Relaxed point defects in Ga2Cu2Li4Se5S3Cs4 (C2)

Each is one defect in a periodic cell, named by the atoms that it adds and removes. Nearby atoms may have rearranged, and its site needn't be the most stable one. Unless it was free, the lattice is the bulk crystal's, which may come from another functional.

One Ga vacancy (Cs16Cu8Ga7Li16S12Se20, net moment 3 μB), relaxed in r2SCAN:
79
Lattice="-1.3202 7.1843 -10.5561 -1.3202 -7.1843 -10.5561 -15.8229 0 -21.1156" pbc="T T T"
Li -17.425 0.026 -38.275
Ga -14.554 -0.042 -36.93
S -16.388 -1.264 -36.327
Li -15.872 -0.014 -34.282
Cu -13.358 -0.013 -33.049
Cs -15.168 3.562 -32.352
Se -15.24 -1.408 -32.246
Ga -10.558 0.008 -31.632
Se -12.459 1.389 -31.054
Li -14.445 0.003 -30.288
S -16.505 1.259 -29.797
Se -16.353 5.811 -29.823
Cs -16.587 -3.74 -29.556
Cu -11.846 0.047 -28.994
Cs -13.827 3.586 -28.352
Se -13.88 -5.835 -28.283
Se -13.811 -1.404 -28.25
Li -15.929 -0.005 -27.728
Li -9.347 0.009 -27.7
Cs -11.111 -3.619 -27.1
S -11.373 1.267 -26.993
Ga -13.185 -0.013 -26.377
S -8.451 -1.278 -25.793
S -14.998 1.239 -25.709
Cs -15.31 -3.624 -25.645
Li -10.447 0.019 -25.02
Se -12.556 -5.806 -24.485
Se -12.592 -1.377 -24.473
Cs -12.562 3.598 -24.38
Li -7.928 -0.016 -23.751
Cu -14.594 0.041 -23.627
Cs -9.844 -3.638 -23.199
Se -9.924 5.839 -22.955
S -9.84 1.267 -22.921
Li -11.884 0.016 -22.457
Cu -5.297 0.043 -22.483
Cs -7.248 3.572 -21.792
Se -7.286 -1.363 -21.707
Se -13.919 1.313 -21.674
Ga -9.191 0.036 -21.082
Cu -2.696 -0.004 -20.999
Se -4.571 1.409 -20.666
Se -11.106 -1.383 -20.49
Cs -11.219 3.552 -20.389
Cu -13.124 -0.044 -19.798
Li -6.432 0.02 -19.666
S -8.595 1.269 -19.248
Se -8.56 5.812 -19.208
Cs -8.597 -3.602 -18.967
Li -10.526 -0.005 -18.435
Cs -5.894 3.503 -17.794
Se -5.94 -5.805 -17.703
Se -5.973 -1.413 -17.627
Li -8.014 -0.019 -17.132
Cs -3.215 -3.52 -16.557
S -10.061 -1.27 -16.383
S -3.438 1.368 -16.243
Ga -5.23 0.026 -15.868
Ga -5.286 7.134 -15.834
S -7.103 1.273 -15.176
Cs -7.359 -3.565 -15.066
Li -9.129 0.029 -14.489
Li -2.571 0.06 -14.405
Se -4.615 -5.814 -13.957
Se -4.673 -1.382 -13.916
Cs -4.666 3.563 -13.796
Cu -6.606 0.053 -13.216
Cs -1.939 -3.623 -12.654
Se -2.007 5.878 -12.414
S -1.956 1.269 -12.305
Li -4.024 -0.005 -11.872
Se -6.017 1.378 -11.101
Ga -1.324 0.007 -10.502
Se -3.233 -1.41 -9.894
Cs -3.276 3.63 -9.799
Cu -5.12 -0.014 -9.133
Li -2.616 -0.01 -7.878
S -2.123 -1.287 -5.852
Li -1.221 -0.004 -3.972
